Relaxed structures from a DFT study of S on Si's site at the I3 (T2) stacking fault on (0001) in Si (P63/mmc)

They can include metastable forms, forms that only their symmetry keeps from distorting, and reference structures, such as a clean host or a free molecule. Many lattices were held, and may come from another functional. Learned potentials proposed many of the starting structures, and made any amorphous part.

A periodic cell with the fault and a point defect at one site (1 S and 239 Si atoms), relaxed in r2SCAN:
240
Lattice="11.487 -6.632 0 0 13.264 0 0 0 31.6319" pbc="T T T"
Si 5.743 -3.317 0.026
Si 9.573 -3.317 0.026
Si 0 -0.001 0.027
Si 3.829 -0.001 0.027
Si 7.657 -0.001 0.026
Si 1.915 3.315 0.028
Si 5.742 3.315 0.027
Si 9.572 3.315 0.026
Si 0 6.63 0.026
Si 3.829 6.63 0.027
Si 7.657 6.631 0.026
Si 1.914 9.947 0.026
Si 5.743 -3.316 2.395
Si 9.574 -3.317 2.395
Si 0.001 -0.001 2.397
Si 3.829 0 2.397
Si 7.657 -0.001 2.396
Si 1.915 3.314 2.397
Si 5.742 3.314 2.397
Si 9.572 3.315 2.395
Si 0.001 6.63 2.395
Si 3.829 6.629 2.396
Si 7.658 6.631 2.395
Si 1.915 9.947 2.395
Si 7.658 -4.422 3.193
Si 1.916 -1.106 3.198
Si 5.743 -1.106 3.197
Si 9.572 -1.106 3.193
Si 0.001 2.21 3.198
Si 3.829 2.209 3.202
Si 7.658 2.21 3.196
Si 1.915 5.524 3.198
Si 5.744 5.525 3.196
Si 9.573 5.526 3.193
Si 0 8.842 3.193
Si 3.829 8.841 3.193
Si 7.659 -4.422 5.561
Si 1.916 -1.106 5.568
Si 5.743 -1.107 5.568
Si 9.572 -1.106 5.561
Si 0.001 2.211 5.568
Si 3.83 2.21 5.575
Si 7.659 2.21 5.566
Si 1.914 5.525 5.568
Si 5.745 5.525 5.566
Si 9.574 5.526 5.562
Si 0.001 8.842 5.561
Si 3.829 8.841 5.561
Si 9.571 -3.317 6.362
Si 3.83 0 6.374
Si 7.659 -0.002 6.363
Si 11.485 0 6.361
Si 1.916 3.314 6.375
Si 5.743 3.315 6.371
Si 9.574 3.315 6.36
Si 3.829 6.631 6.363
Si 7.659 6.632 6.36
Si 1.914 9.945 6.361
Si 5.744 9.944 6.36
Si 0 13.263 6.364
Si 9.566 -3.316 8.73
Si 7.659 -0.004 8.732
Si 11.481 0.003 8.728
Si 5.756 3.322 8.747
Si 9.577 3.316 8.728
Si 3.827 6.633 8.732
Si 7.662 6.634 8.728
Si 11.484 6.629 8.733
Si 1.912 9.941 8.73
Si 5.744 9.939 8.728
Si 3.828 -0.014 8.752
Si 1.903 3.32 8.752
Si 11.476 -4.423 9.528
Si 5.747 -1.117 9.527
Si 9.574 -1.108 9.532
Si 3.831 2.21 9.451
Si 7.667 2.208 9.526
Si 11.484 2.209 9.533
Si 1.907 5.534 9.527
Si 5.747 5.534 9.526
Si 9.569 5.523 9.532
Si 3.828 8.843 9.532
Si 7.656 8.84 9.533
Si 1.908 12.149 9.528
Si 11.477 -4.437 11.889
Si 5.761 -1.112 11.889
Si 9.586 -1.114 11.9
S 3.828 2.209 11.898
Si 7.664 2.194 11.887
Si 11.482 2.209 11.9
Si 1.918 5.544 11.889
Si 5.733 5.539 11.887
Si 9.557 5.517 11.901
Si 7.654 8.837 11.9
Si 3.829 8.857 11.9
Si 1.897 12.157 11.889
Si 5.746 -3.315 12.693
Si 9.574 -3.325 12.691
Si 3.832 -0.114 12.709
Si 7.67 -0.01 12.693
Si 9.565 3.308 12.692
Si 1.818 3.375 12.71
Si 5.827 3.363 12.704
Si 0.003 6.633 12.694
Si 3.827 6.646 12.693
Si 7.648 6.629 12.692
Si 11.472 6.623 12.693
Si 1.909 9.953 12.691
Si 5.743 -3.314 15.042
Si 9.573 -3.321 15.04
Si 3.828 0.003 15.044
Si 7.661 -0.004 15.043
Si 1.917 3.313 15.045
Si 5.734 3.31 15.042
Si 9.568 3.312 15.04
Si 0.002 6.63 15.042
Si 3.828 6.636 15.043
Si 7.652 6.629 15.041
Si 11.481 6.628 15.043
Si 1.911 9.95 15.04
Si 3.826 -2.21 15.832
Si 7.659 -2.214 15.837
Si 1.912 1.103 15.833
Si 5.744 1.102 15.834
Si 9.574 1.102 15.837
Si -0.001 4.418 15.832
Si 3.826 4.422 15.834
Si 7.652 4.417 15.829
Si 11.481 4.419 15.837
Si 1.913 7.739 15.837
Si 5.742 7.74 15.837
Si 9.568 7.733 15.837
Si 7.656 -2.213 18.21
Si 11.483 -2.211 18.208
Si 1.913 1.104 18.207
Si 5.741 1.104 18.208
Si 9.571 1.104 18.21
Si 3.827 4.42 18.207
Si 7.656 4.42 18.206
Si 11.484 4.42 18.209
Si 1.912 7.737 18.21
Si 5.742 7.737 18.21
Si 9.57 7.736 18.209
Si 3.827 11.05 18.208
Si 9.57 -3.318 19.004
Si 3.827 -0.003 19.001
Si 7.657 -0.002 19.002
Si 11.485 -0.001 19.005
Si 1.911 3.316 19.001
Si 5.742 3.315 19.001
Si 9.57 3.315 19.003
Si 3.827 6.631 19.002
Si 7.656 6.63 19.003
Si 11.485 6.631 19.002
Si 1.912 9.947 19.004
Si 5.742 9.947 19.004
Si 9.57 -3.318 21.355
Si 3.826 -0.001 21.354
Si 7.655 -0.001 21.354
Si 11.485 -0.001 21.355
Si 1.912 3.315 21.354
Si 5.741 3.314 21.354
Si 9.57 3.315 21.355
Si 3.827 6.63 21.354
Si 7.655 6.631 21.355
Si 11.485 6.631 21.354
Si 1.912 9.947 21.355
Si 5.742 9.947 21.355
Si 11.485 -4.422 22.149
Si 5.741 -1.106 22.149
Si 9.57 -1.107 22.149
Si 3.827 2.209 22.149
Si 7.656 2.21 22.149
Si 1.913 5.525 22.149
Si 5.741 5.525 22.149
Si 9.57 5.526 22.149
Si 3.827 8.841 22.149
Si 1.913 12.157 22.149
Si 11.485 2.209 22.151
Si 7.656 8.841 22.151
Si 11.485 -4.422 24.521
Si 5.741 -1.106 24.52
Si 9.57 -1.107 24.52
Si 3.827 2.209 24.52
Si 7.656 2.209 24.52
Si 11.485 2.21 24.521
Si 1.913 5.525 24.521
Si 5.742 5.525 24.52
Si 9.571 5.525 24.521
Si 3.827 8.841 24.52
Si 7.656 8.841 24.521
Si 1.913 12.157 24.52
Si 9.571 -3.317 25.32
Si 3.827 -0.001 25.32
Si 7.656 -0.001 25.32
Si 11.485 -0.002 25.32
Si 1.913 3.315 25.32
Si 5.741 3.315 25.319
Si 9.57 3.315 25.32
Si 3.827 6.631 25.32
Si 7.656 6.63 25.32
Si 11.485 6.631 25.32
Si 1.913 9.947 25.32
Si 5.741 9.947 25.32
Si 9.571 -3.317 27.69
Si 3.828 -0.001 27.689
Si 7.656 -0.001 27.689
Si 11.485 -0.001 27.689
Si 1.913 3.315 27.689
Si 5.742 3.315 27.689
Si 9.571 3.315 27.69
Si 3.828 6.631 27.689
Si 7.657 6.63 27.69
Si 1.913 9.947 27.69
Si 5.742 9.947 27.689
Si -0.001 13.263 27.689
Si 1.914 -1.106 28.489
Si 5.742 -1.106 28.489
Si 9.571 -1.106 28.489
Si -0.001 2.21 28.489
Si 3.828 2.21 28.489
Si 7.657 2.209 28.489
Si 1.913 5.525 28.489
Si 5.742 5.525 28.489
Si 9.572 5.526 28.489
Si -0.001 8.842 28.489
Si 3.828 8.841 28.489
Si 7.657 8.841 28.489
Si 7.658 -4.422 30.859
Si 1.915 -1.106 30.859
Si 5.743 -1.106 30.858
Si 9.572 -1.106 30.859
Si 0 2.21 30.859
Si 3.829 2.21 30.858
Si 7.657 2.21 30.858
Si 1.914 5.525 30.859
Si 5.743 5.525 30.858
Si 9.573 5.526 30.859
Si 0 8.842 30.859
Si 3.829 8.841 30.859

A periodic cell with the fault and a point defect at one site (1 S and 239 Si atoms), relaxed in r2SCAN:
240
Lattice="11.487 -6.632 0 0 13.264 0 0 0 31.6319" pbc="T T T"
Si 5.742 -3.315 0.024
Si 9.574 -3.32 0.025
Si 3.828 -0.01 0.03
Si 7.662 -0.005 0.021
Si 1.904 3.321 0.03
Si 5.746 3.318 0.031
Si 9.567 3.312 0.024
Si 0 6.63 0.024
Si 3.827 6.638 0.021
Si 7.652 6.629 0.025
Si 11.479 6.628 0.021
Si 1.912 9.952 0.025
Si 5.746 -3.315 2.387
Si 9.575 -3.322 2.39
Si 3.832 -0.116 2.372
Si 7.67 -0.009 2.388
Si 9.565 3.31 2.389
Si 1.815 3.377 2.372
Si 5.831 3.366 2.376
Si 0.002 6.634 2.387
Si 3.828 6.646 2.388
Si 7.649 6.629 2.389
Si 11.473 6.624 2.388
Si 1.91 9.954 2.39
Si 11.476 -4.436 3.198
Si 5.762 -1.113 3.198
Si 9.585 -1.113 3.187
S 3.831 2.212 3.194
Si 7.665 2.195 3.199
Si 11.483 2.21 3.184
Si 1.917 5.547 3.198
Si 5.734 5.54 3.199
Si 9.557 5.518 3.187
Si 7.655 8.839 3.184
Si 3.829 8.858 3.187
Si 1.897 12.157 3.198
Si 11.476 -4.423 5.559
Si 5.749 -1.116 5.558
Si 9.574 -1.107 5.555
Si 3.831 2.211 5.624
Si 7.668 2.208 5.56
Si 11.485 2.21 5.552
Si 1.908 5.536 5.559
Si 5.747 5.536 5.56
Si 9.569 5.525 5.556
Si 3.829 8.844 5.555
Si 7.657 8.841 5.552
Si 1.907 12.149 5.559
Si 3.828 -0.014 6.335
Si 1.903 3.321 6.335
Si 5.755 3.322 6.338
Si 9.565 -3.315 6.358
Si 7.659 -0.003 6.356
Si 11.481 0.004 6.36
Si 9.577 3.317 6.36
Si 3.827 6.634 6.357
Si 7.662 6.635 6.36
Si 11.483 6.63 6.357
Si 1.912 9.941 6.358
Si 5.744 9.94 6.36
Si 9.57 -3.316 8.726
Si 3.828 0.001 8.713
Si 7.658 -0.002 8.725
Si 11.486 0 8.727
Si 1.916 3.314 8.713
Si 5.741 3.314 8.716
Si 9.574 3.316 8.728
Si 3.829 6.632 8.725
Si 7.659 6.633 8.727
Si 11.485 6.631 8.725
Si 1.913 9.945 8.726
Si 5.743 9.945 8.727
Si 7.658 -4.421 9.527
Si 1.914 -1.106 9.519
Si 5.742 -1.106 9.519
Si 9.572 -1.106 9.526
Si 0 2.211 9.519
Si 3.829 2.209 9.514
Si 7.657 2.21 9.52
Si 1.914 5.525 9.52
Si 5.744 5.525 9.52
Si 9.572 5.526 9.526
Si 0 8.842 9.528
Si 3.828 8.842 9.526
Si 7.657 -4.421 11.897
Si 1.915 -1.106 11.891
Si 5.741 -1.105 11.891
Si 9.572 -1.105 11.896
Si 0 2.21 11.891
Si 3.829 2.209 11.888
Si 7.657 2.211 11.892
Si 1.915 5.524 11.891
Si 5.744 5.525 11.892
Si 9.572 5.526 11.896
Si -0.001 8.841 11.897
Si 3.829 8.841 11.896
Si 5.742 -3.316 12.689
Si 9.573 -3.317 12.689
Si 0 0 12.687
Si 3.827 0 12.687
Si 7.656 0 12.687
Si 1.915 3.314 12.687
Si 5.742 3.315 12.687
Si 9.571 3.315 12.69
Si 0.001 6.63 12.689
Si 3.829 6.63 12.687
Si 7.657 6.631 12.689
Si 1.914 9.947 12.689
Si 5.743 -3.316 15.04
Si 9.573 -3.317 15.04
Si 0 0 15.039
Si 3.829 0 15.039
Si 7.657 0 15.039
Si 1.915 3.315 15.039
Si 5.743 3.315 15.039
Si 9.571 3.315 15.041
Si 0 6.63 15.041
Si 3.828 6.631 15.039
Si 7.657 6.631 15.041
Si 1.914 9.947 15.041
Si 9.572 -5.528 15.834
Si 3.828 -2.211 15.835
Si 7.658 -2.211 15.834
Si 1.914 1.104 15.835
Si 5.743 1.105 15.834
Si 9.572 1.104 15.834
Si 0 4.42 15.835
Si 3.828 4.42 15.835
Si 7.657 4.421 15.835
Si 1.914 7.736 15.835
Si 5.742 7.737 15.834
Si -0.001 11.053 15.835
Si 7.657 -2.212 18.207
Si 1.914 1.104 18.207
Si 5.742 1.104 18.207
Si 9.571 1.105 18.207
Si -0.001 4.421 18.208
Si 3.828 4.42 18.207
Si 7.656 4.42 18.208
Si 11.486 4.421 18.208
Si 1.913 7.736 18.208
Si 5.742 7.736 18.207
Si 9.572 7.736 18.208
Si 3.828 11.052 18.208
Si 9.572 -3.317 19.002
Si -0.001 -0.001 19.003
Si 3.828 -0.001 19.002
Si 7.657 -0.001 19.002
Si 11.486 -0.001 19.003
Si 1.913 3.315 19.002
Si 5.742 3.315 19.002
Si 9.571 3.315 19.002
Si 3.828 6.631 19.002
Si 7.657 6.631 19.002
Si 1.913 9.947 19.002
Si 5.743 9.947 19.002
Si 9.571 -3.317 21.354
Si 3.827 -0.001 21.353
Si 7.657 -0.001 21.354
Si 11.485 0 21.354
Si 1.913 3.315 21.354
Si 5.741 3.315 21.354
Si 9.57 3.315 21.354
Si 3.827 6.631 21.354
Si 7.656 6.631 21.354
Si 11.485 6.631 21.355
Si 1.913 9.947 21.354
Si 5.742 9.947 21.354
Si 11.486 -4.422 22.149
Si 5.742 -1.106 22.149
Si 9.571 -1.107 22.149
Si 3.827 2.21 22.148
Si 7.656 2.21 22.149
Si 11.485 2.21 22.15
Si 1.913 5.526 22.149
Si 5.742 5.525 22.149
Si 9.57 5.525 22.149
Si 3.828 8.842 22.149
Si 7.657 8.841 22.149
Si 1.913 12.158 22.149
Si 11.485 -4.423 24.52
Si 5.742 -1.105 24.52
Si 9.572 -1.107 24.52
Si 3.827 2.21 24.52
Si 7.655 2.209 24.52
Si 11.485 2.21 24.521
Si 1.913 5.526 24.52
Si 5.741 5.525 24.52
Si 9.569 5.524 24.521
Si 3.827 8.843 24.52
Si 7.656 8.841 24.521
Si 1.912 12.158 24.52
Si 5.742 -3.316 25.32
Si 9.571 -3.318 25.32
Si 3.827 -0.001 25.32
Si 7.657 -0.002 25.319
Si 1.912 3.315 25.32
Si 5.74 3.314 25.32
Si 9.569 3.314 25.32
Si -0.001 6.631 25.32
Si 3.827 6.632 25.319
Si 7.655 6.631 25.32
Si 11.483 6.63 25.318
Si 1.912 9.948 25.32
Si 5.743 -3.316 27.689
Si 9.571 -3.318 27.689
Si 3.827 0 27.69
Si 7.656 -0.002 27.688
Si 11.486 0 27.69
Si 1.913 3.315 27.69
Si 5.74 3.314 27.69
Si 9.569 3.314 27.69
Si 3.827 6.632 27.688
Si 7.654 6.631 27.69
Si 11.484 6.63 27.688
Si 1.911 9.948 27.69
Si 1.912 -1.104 28.488
Si 5.742 -1.104 28.489
Si 9.572 -1.107 28.487
Si 0 2.208 28.488
Si 3.826 2.21 28.494
Si 7.653 2.208 28.489
Si 11.485 2.21 28.491
Si 1.914 5.526 28.489
Si 5.739 5.525 28.489
Si 9.569 5.525 28.488
Si 3.827 8.843 28.487
Si 7.656 8.841 28.49
Si 11.485 -4.427 30.858
Si 5.746 -1.105 30.859
Si 9.576 -1.11 30.856
Si 3.825 2.209 30.873
Si 7.656 2.205 30.86
Si 11.485 2.21 30.861
Si 1.916 5.53 30.859
Si 5.737 5.528 30.86
Si 9.565 5.523 30.858
Si 3.827 8.848 30.856
Si 7.656 8.841 30.861
Si 1.908 12.16 30.858

A periodic cell with the fault and a point defect at one site (1 S and 239 Si atoms), relaxed in r2SCAN:
240
Lattice="11.487 -6.632 0 0 13.264 0 0 0 31.6319" pbc="T T T"
Si 9.555 -3.314 0.029
Si 3.838 0.012 0.03
Si 7.66 0 0.016
Si 1.932 3.315 0.03
Si 5.757 3.322 0.019
Si 9.581 3.299 0.031
Si -0.001 6.614 0.019
Si 3.831 6.631 0.016
Si 7.649 6.644 0.031
Si 1.909 9.928 0.03
Si 5.73 9.953 0.019
S 0.001 13.26 0.028
Si 9.567 -3.309 2.39
Si 3.84 -0.001 2.391
Si 7.659 -0.002 2.384
Si 1.921 3.322 2.39
Si 5.746 3.316 2.387
Si 9.568 3.304 2.392
Si -0.001 6.628 2.387
Si 3.83 6.63 2.384
Si 7.647 6.631 2.391
Si 1.92 9.937 2.391
Si 5.741 9.947 2.387
Si -0.001 13.261 2.461
Si 7.656 -4.421 3.188
Si 5.75 -1.109 3.19
Si 9.572 -1.101 3.192
Si 0 2.222 3.169
Si 3.832 2.211 3.188
Si 7.654 2.204 3.191
Si 1.916 5.531 3.19
Si 5.738 5.523 3.191
Si 9.56 5.518 3.171
Si 0.001 8.838 3.188
Si 3.834 8.836 3.191
Si 1.926 12.15 3.169
Si 0 2.206 5.547
Si 9.574 5.525 5.548
Si 1.913 12.158 5.547
Si 5.746 -1.107 5.558
Si 9.572 -1.106 5.559
Si 3.83 2.209 5.557
Si 7.657 2.208 5.559
Si 1.915 5.526 5.558
Si 5.742 5.525 5.559
Si 0 8.84 5.557
Si 3.831 8.84 5.559
Si 7.657 8.841 5.557
Si 0 13.261 6.347
Si 9.573 -3.318 6.353
Si 3.829 -0.003 6.352
Si 7.658 -0.002 6.36
Si 1.914 3.314 6.352
Si 5.743 3.314 6.358
Si 9.572 3.314 6.353
Si 0 6.63 6.358
Si 3.829 6.63 6.36
Si 7.658 6.629 6.353
Si 1.915 9.946 6.353
Si 5.744 9.946 6.358
Si 9.574 -3.319 8.723
Si 3.829 -0.003 8.722
Si 7.658 -0.002 8.727
Si 1.913 3.313 8.722
Si 5.743 3.313 8.727
Si 9.572 3.315 8.723
Si 0 6.631 8.727
Si 3.829 6.63 8.727
Si 7.658 6.629 8.723
Si 1.915 9.947 8.722
Si 5.744 9.945 8.726
Si 0 13.262 8.719
Si 5.743 -1.108 9.524
Si 9.573 -1.108 9.524
Si 0 2.208 9.522
Si 3.828 2.208 9.523
Si 7.659 2.209 9.524
Si 1.914 5.524 9.524
Si 5.744 5.524 9.524
Si 9.573 5.525 9.522
Si 0 8.842 9.523
Si 3.829 8.841 9.524
Si 7.659 8.84 9.523
Si 1.914 12.157 9.522
Si 5.743 -1.107 11.895
Si 9.573 -1.108 11.895
Si 0 2.208 11.894
Si 3.828 2.208 11.894
Si 7.658 2.209 11.895
Si 1.914 5.524 11.895
Si 5.744 5.525 11.895
Si 9.573 5.525 11.894
Si 0 8.841 11.894
Si 3.828 8.841 11.895
Si 7.658 8.84 11.894
Si 1.914 12.157 11.894
Si 9.572 -3.319 12.69
Si 3.828 -0.002 12.69
Si 7.658 -0.002 12.689
Si 1.914 3.313 12.69
Si 5.743 3.314 12.69
Si 9.572 3.314 12.69
Si 0 6.63 12.69
Si 3.829 6.63 12.689
Si 7.658 6.63 12.69
Si 1.914 9.947 12.69
Si 5.743 9.946 12.69
Si 0 13.262 12.69
Si 5.744 -3.317 15.041
Si 9.573 -3.318 15.041
Si 3.829 -0.001 15.041
Si 7.658 -0.001 15.041
Si 1.915 3.314 15.041
Si 5.743 3.314 15.041
Si 9.573 3.314 15.041
Si 0 6.631 15.041
Si 3.829 6.631 15.041
Si 7.659 6.631 15.041
Si 1.914 9.947 15.041
Si 0 13.262 15.041
Si 7.658 -2.212 15.836
Si 1.914 1.104 15.836
Si 5.743 1.104 15.836
Si 9.572 1.104 15.836
Si 0 4.42 15.836
Si 3.829 4.42 15.836
Si 7.658 4.42 15.835
Si 1.915 7.736 15.836
Si 5.744 7.736 15.836
Si 9.573 7.736 15.836
Si 0 11.052 15.836
Si 3.829 11.052 15.835
Si 9.573 -5.528 18.209
Si 7.658 -2.212 18.209
Si 1.915 1.104 18.209
Si 5.744 1.104 18.209
Si 9.573 1.104 18.209
Si 0 4.42 18.208
Si 3.829 4.42 18.209
Si 7.658 4.42 18.208
Si 1.915 7.736 18.209
Si 5.744 7.736 18.209
Si 0 11.052 18.209
Si 3.829 11.052 18.208
Si 5.743 -3.317 19.003
Si 9.573 -3.317 19.003
Si 0 -0.001 19.004
Si 3.829 -0.002 19.003
Si 7.658 -0.001 19.003
Si 1.915 3.315 19.003
Si 5.744 3.315 19.003
Si 9.573 3.315 19.003
Si 0 6.631 19.003
Si 3.83 6.631 19.003
Si 7.659 6.63 19.003
Si 1.915 9.947 19.003
Si 9.572 -3.317 21.355
Si 0 -0.001 21.355
Si 3.829 -0.002 21.355
Si 7.658 -0.001 21.355
Si 1.914 3.315 21.355
Si 5.744 3.315 21.355
Si 9.573 3.315 21.354
Si 0 6.63 21.355
Si 3.829 6.63 21.355
Si 7.658 6.63 21.354
Si 1.915 9.947 21.354
Si 5.743 9.947 21.355
Si 5.744 -1.106 22.15
Si 3.83 2.21 22.148
Si 7.659 2.209 22.15
Si 1.915 5.525 22.15
Si 5.744 5.526 22.15
Si 9.573 5.526 22.15
Si 0 8.841 22.148
Si 3.829 8.841 22.15
Si 7.658 8.841 22.148
Si 1.915 -1.107 22.15
Si 9.572 -1.107 22.15
Si 0 2.21 22.15
Si 7.658 -4.423 24.52
Si 5.744 -1.106 24.521
Si 9.572 -1.107 24.522
Si 0 2.208 24.522
Si 3.83 2.209 24.519
Si 7.659 2.209 24.521
Si 1.916 5.525 24.521
Si 5.745 5.526 24.522
Si 9.574 5.526 24.522
Si 0.001 8.841 24.52
Si 3.829 8.841 24.521
Si 1.914 12.157 24.522
Si 5.743 -3.317 25.319
Si 9.572 -3.319 25.32
Si 0.001 -0.002 25.325
Si 3.828 0 25.32
Si 7.658 -0.001 25.322
Si 1.915 3.313 25.32
Si 5.744 3.315 25.319
Si 9.575 3.315 25.32
Si 0 6.63 25.319
Si 3.83 6.63 25.322
Si 7.66 6.631 25.321
Si 1.913 9.947 25.32
Si 5.739 -3.314 27.688
Si 9.568 -3.319 27.69
Si 0.001 -0.001 27.702
Si 3.83 0.002 27.69
Si 7.658 -0.002 27.692
Si 1.919 3.313 27.69
Si 5.749 3.317 27.688
Si 9.576 3.312 27.69
Si 0.001 6.624 27.688
Si 3.829 6.63 27.692
Si 7.658 6.634 27.691
Si 1.911 9.943 27.69
Si 5.741 -1.105 28.488
Si 9.573 -1.11 28.487
Si 0 2.218 28.491
Si 3.835 2.212 28.484
Si 7.662 2.21 28.487
Si 1.915 5.521 28.488
Si 5.747 5.527 28.487
Si 9.567 5.522 28.493
Si 0 8.834 28.484
Si 3.827 8.842 28.487
Si 7.652 8.844 28.484
Si 1.922 12.152 28.492
Si 11.485 -4.311 30.834
Si 9.482 5.472 30.838
Si 2.008 12.1 30.836
Si 5.739 -1.102 30.853
Si 9.57 -1.11 30.851
Si 3.842 2.216 30.851
Si 7.665 2.211 30.852
Si 1.917 5.519 30.854
Si 5.749 5.531 30.852
Si 0 8.825 30.852
Si 3.825 8.841 30.851
Si 7.645 8.848 30.852
